Relaxed crystal structures

Zn3Al14O24 (I-4m2), relaxed in HSE06:
{"group": "I-4m2", "cell": {"a": 5.657, "c": 23.999}, "sites": [["Zn", "4e", 0, 0, 0.3332], ["Zn", "2d", 0, 0.5, 0.75], ["Al", "4f", 0, 0.5, 0.0793], ["Al", "8i", 0.2643, 0, 0.4586], ["Al", "8i", 0.2524, 0, 0.1212], ["Al", "8i", 0.2517, 0, 0.7926], ["O", "8i", 0.2792, 0, 0.0465], ["O", "8i", 0.2752, 0, 0.3789], ["O", "8i", 0.2776, 0, 0.7134], ["O", "8i", 0.2192, 0, 0.201], ["O", "8i", 0.2301, 0, 0.5389], ["O", "8i", 0.2422, 0, 0.8743]]}

Zn5Al18O32 (Cmm2), relaxed in HSE06:
{"group": "Cmm2", "cell": {"a": 11.346, "b": 11.342, "c": 8.044}, "sites": [["Zn", "2b", 0, 0.5, 0], ["Zn", "4c", 0.25, 0.25, 0.5027], ["Zn", "4d", 0.2464, 0, 0.755], ["Al", "4e", 0, 0.2473, 0.2487], ["Al", "4e", 0, 0.1245, 0.6338], ["Al", "4e", 0, 0.3741, 0.6273], ["Al", "4d", 0.1256, 0, 0.3689], ["Al", "4d", 0.3729, 0, 0.3738], ["Al", "8f", 0.2463, 0.1207, 0.1274], ["Al", "8f", 0.122, 0.2464, 0.8769], ["O", "4d", 0.1417, 0, 0.1443], ["O", "4e", 0, 0.1422, 0.8595], ["O", "4d", 0.3631, 0, 0.1416], ["O", "4e", 0, 0.3627, 0.8614], ["O", "8f", 0.1113, 0.2512, 0.6386], ["O", "8f", 0.2513, 0.1119, 0.3634], ["O", "8f", 0.1321, 0.2509, 0.1241], ["O", "4e", 0, 0.1191, 0.3809], ["O", "4e", 0, 0.3808, 0.3783], ["O", "4d", 0.1103, 0, 0.6039], ["O", "4d", 0.39, 0, 0.6062], ["O", "8f", 0.2519, 0.1411, 0.8958]]}

Zn5Al18O32 (P-42m), relaxed in HSE06:
{"group": "P-42m", "cell": {"a": 8.025, "c": 8.078}, "sites": [["Zn", "1d", 0.5, 0.5, 0], ["Zn", "4n", 0.2471, 0.2471, 0.2458], ["Al", "2f", 0.5, 0, 0.5], ["Al", "4n", 0.6235, 0.6235, 0.6229], ["Al", "4n", 0.1225, 0.1225, 0.6269], ["Al", "8o", 0.6293, 0.1239, 0.1233], ["O", "4n", 0.1462, 0.1462, 0.8476], ["O", "4n", 0.3625, 0.3625, 0.8539], ["O", "8o", 0.3711, 0.8674, 0.3747], ["O", "4n", 0.3882, 0.3882, 0.3895], ["O", "4n", 0.1122, 0.1122, 0.3922], ["O", "8o", 0.3912, 0.1116, 0.1113]]}

Zn5Al18O32 (R3m), relaxed in HSE06:
{"group": "R3m", "cell": {"a": 11.383, "c": 13.937}, "sites": [["Zn", "3a", 0, 0, 0.246], ["Zn", "9b", 0.8358, 0.1642, 0.9177], ["Zn", "3a", 0, 0, 0.6258], ["Al", "9b", 0.1656, 0.8344, 0.3354], ["Al", "9b", 0.9188, 0.0812, 0.4597], ["Al", "9b", 0.1654, 0.8346, 0.9589], ["Al", "9b", 0.0829, 0.9171, 0.7946], ["Al", "18c", 0.9986, 0.7513, 0.1251], ["O", "3a", 0, 0, 0.8511], ["O", "9b", 0.1005, 0.8995, 0.0518], ["O", "9b", 0.169, 0.831, 0.2049], ["O", "9b", 0.9156, 0.0844, 0.7167], ["O", "18c", 0.3254, 0.9092, 0.0443], ["O", "3a", 0, 0, 0.3869], ["O", "9b", 0.745, 0.255, 0.8628], ["O", "9b", 0.907, 0.093, 0.2051], ["O", "9b", 0.8324, 0.1676, 0.0566], ["O", "18c", 0.2423, 0.2625, 0.8713]]}

Zn5Al18O32 (R3m), relaxed in HSE06:
{"group": "R3m", "cell": {"a": 5.689, "c": 55.058}, "sites": [["Zn", "3a", 0, 0, 0.0938], ["Zn", "3a", 0, 0, 0.597], ["Zn", "3a", 0, 0, 0.8454], ["Zn", "3a", 0, 0, 0.1571], ["Zn", "3a", 0, 0, 0.9088], ["Al", "3a", 0, 0, 0.3456], ["Al", "3a", 0, 0, 0.4051], ["Al", "3a", 0, 0, 0.6552], ["Al", "3a", 0, 0, 0.2526], ["Al", "3a", 0, 0, 0.501], ["Al", "3a", 0, 0, 0.7504], ["Al", "9b", 0.5012, 0.4988, 0.1254], ["Al", "9b", 0.505, 0.495, 0.3732], ["Al", "9b", 0.4967, 0.5033, 0.6283], ["Al", "9b", 0.5, 0.5, 0.8768], ["O", "3a", 0, 0, 0.0586], ["O", "3a", 0, 0, 0.3136], ["O", "3a", 0, 0, 0.5606], ["O", "3a", 0, 0, 0.8096], ["O", "3a", 0, 0, 0.1919], ["O", "3a", 0, 0, 0.4382], ["O", "3a", 0, 0, 0.6899], ["O", "3a", 0, 0, 0.9438], ["O", "9b", 0.1692, 0.8308, 0.0248], ["O", "9b", 0.1454, 0.8546, 0.2742], ["O", "9b", 0.1471, 0.8529, 0.5228], ["O", "9b", 0.148, 0.852, 0.7723], ["O", "9b", 0.8341, 0.1659, 0.9786], ["O", "9b", 0.8516, 0.1484, 0.2294], ["O", "9b", 0.8531, 0.1469, 0.4777], ["O", "9b", 0.8463, 0.1537, 0.7295]]}
